Relaxed point defects in TaNb4C4 (I4/m)

Each is one defect in a periodic cell, named by the atoms that it adds and removes. Nearby atoms may have rearranged, and its site needn't be the most stable one. Unless it was free, the lattice is the bulk crystal's, which may come from another functional.

B in place of one C atom (BC31Nb32Ta8), relaxed in PBEsol:
72
Lattice="-6.9543 6.9543 0 6.9543 0 8.9534 13.9087 13.9087 17.9068" pbc="T T T"
C -1.398 4.155 2.24
Nb -4.813 7.699 2.242
Nb 1.336 2.726 4.479
C 0.676 4.872 4.481
C -2.08 6.277 4.477
Ta -0.001 6.954 4.477
Nb -2.73 8.29 4.476
C 4.153 1.398 6.714
Ta 3.473 3.474 6.713
Nb 0.746 4.814 6.718
C 2.801 5.554 6.715
Nb 2.141 7.699 6.712
Nb -0.75 9.099 6.716
C -1.398 11.109 6.713
C 6.279 2.074 8.953
Nb 5.587 4.217 8.953
Nb 2.731 5.614 8.953
C 4.871 6.281 8.953
C 2.081 7.619 8.953
Nb 4.218 8.297 8.953
Nb 1.343 9.653 8.953
B 0.678 11.824 8.953
C 8.354 2.797 11.195
Nb 7.71 4.807 11.213
Nb 4.814 6.207 11.191
C 4.153 8.353 11.194
Nb 6.206 9.094 11.196
Ta 3.48 10.431 11.184
C 5.557 11.11 11.192
C 2.803 12.513 11.194
Nb 2.138 14.657 11.191
Nb 9.687 5.619 13.433
C 9.035 7.631 13.431
C 6.277 9.033 13.433
Nb 8.29 9.68 13.427
Nb 5.617 11.178 13.426
C 7.631 11.827 13.426
C 4.874 13.231 13.43
Ta 6.954 13.908 13.429
Nb 4.224 15.244 13.431
Nb 7.71 11.761 15.647
Nb 11.768 6.207 15.67
C 11.108 8.353 15.666
C 8.354 9.752 15.665
Ta 10.434 10.431 15.676
C 9.757 12.513 15.666
Nb 9.092 14.657 15.67
Nb 6.206 16.048 15.664
C 5.557 18.064 15.668
Ta 13.894 6.994 17.907
C 13.231 9.042 17.907
Nb 12.571 11.18 17.907
Nb 9.709 12.587 17.907
C 11.837 13.241 17.907
C 9.035 14.591 17.907
Nb 11.178 15.252 17.907
Nb 8.295 16.647 17.907
C 7.63 18.785 17.907
Ta 6.957 20.858 17.907
C 15.305 9.755 20.146
Nb 14.655 11.768 20.142
Nb 11.767 13.164 20.146
C 11.107 15.307 20.146
Nb 13.159 16.053 20.144
Ta 10.428 17.383 20.147
C 9.756 19.462 20.145
Nb 16.641 12.573 22.381
C 15.989 14.585 22.382
C 13.231 15.987 22.381
Nb 12.571 18.133 22.387
Nb 18.722 13.164 24.62
C 15.305 16.709 24.621
